Relaxed crystal structures

LiMgCl3 (R-3), relaxed in r2SCAN+rVV10:
{"group": "R-3", "cell": {"a": 6.276, "c": 17.355}, "sites": [["Li", "6c", 0, 0, 0.3525], ["Mg", "6c", 0, 0, 0.1587], ["Cl", "18f", 0.3197, 0.009, 0.2486]]}

LiBeCl3 (C2/m), relaxed in r2SCAN+rVV10:
{"group": "C2/m", "cell": {"a": 6.189, "b": 10.601, "c": 6.039, "beta": 105.83}, "sites": [["Li", "4h", 0, 0.3114, 0.5], ["Be", "4i", 0.1382, 0, 0.8492], ["Cl", "4i", 0.2097, 0, 0.2098], ["Cl", "8j", 0.2519, 0.1574, 0.7439]]}

LiMgCl3 (C2/m), relaxed in r2SCAN+rVV10:
{"group": "C2/m", "cell": {"a": 6.217, "b": 10.961, "c": 6.218, "beta": 109.06}, "sites": [["Li", "4h", 0, 0.3381, 0.5], ["Mg", "4g", 0, 0.1635, 0], ["Cl", "4i", 0.2379, 0, 0.2422], ["Cl", "8j", 0.2475, 0.1803, 0.7543]]}

LiMgCl3 (Imm2), relaxed in r2SCAN+rVV10:
{"group": "Imm2", "cell": {"a": 3.595, "b": 5.033, "c": 10.998}, "sites": [["Mg", "2a", 0, 0, 0.005], ["Li", "2a", 0, 0, 0.3324], ["Cl", "2b", 0, 0.5, 0.9881], ["Cl", "2b", 0, 0.5, 0.348], ["Cl", "2b", 0, 0.5, 0.6607]]}
